Relaxed point defects in ScHf2N2 (Immm)

Each is one defect in a periodic cell, named by the atoms that it adds and removes. Nearby atoms may have rearranged, and its site needn't be the most stable one. Unless it was free, the lattice is the bulk crystal's, which may come from another functional.

Sb in place of one N atom (Hf20N19SbSc10), relaxed in r2SCAN:
50
Lattice="-3.2463 8.8859 0 -4.8695 -6.6644 -4.8682 -8.1159 -2.2215 4.8682" pbc="T T T"
Sb -6.492 2.206 -3.597
N -6.541 -6.687 -3.256
N -6.497 -2.345 -3.223
Hf -9.692 -0.019 -3.184
Hf -6.49 -4.473 -3.095
Hf -3.244 -4.194 -3.001
Hf -6.504 -0.27 -2.993
Hf -8.107 -6.654 -1.763
Hf -11.336 -2.242 -1.773
Hf -8.138 -2.279 -1.685
Hf -4.88 -2.238 -1.654
N -11.247 -0.012 -1.736
N -11.365 -4.455 -1.618
N -8.128 -4.47 -1.594
N -8.137 -0.029 -1.591
N -4.857 0.005 -1.588
Hf -8.248 2.22 -1.594
Hf -4.739 2.25 -1.596
N -8.146 4.433 -1.563
N -4.832 4.47 -1.581
Sc -12.594 0.037 -0.179
Sc -0.391 0.034 -0.175
Sc -12.992 -4.465 0.019
Sc -9.746 -4.433 0.009
Sc -9.69 0.012 0.002
Sc -6.496 0.011 0.019
Sc -3.297 0.021 0.01
Sc -9.754 4.415 0.03
Sc -6.482 4.431 0.013
Sc -3.229 4.399 0.02
N -11.389 -4.33 1.612
N -11.312 0.034 1.609
N -8.09 0.005 1.639
N -4.897 -0.005 1.638
N -4.846 4.428 1.628
N -11.345 4.455 1.65
Hf -11.416 -2.193 1.7
Hf -8.139 -2.217 1.712
N -8.126 4.44 1.659
Hf -8.082 6.655 1.707
Hf -11.354 2.248 1.76
Hf -8.115 2.232 1.773
Hf -4.874 2.213 1.766
Hf -9.739 -4.416 3.122
N -9.853 -2.189 3.134
N -6.489 -2.217 3.078
Hf -9.748 0.035 3.102
Hf -6.491 -0.018 3.167
Hf -9.733 4.473 3.194
N -9.725 2.243 3.264
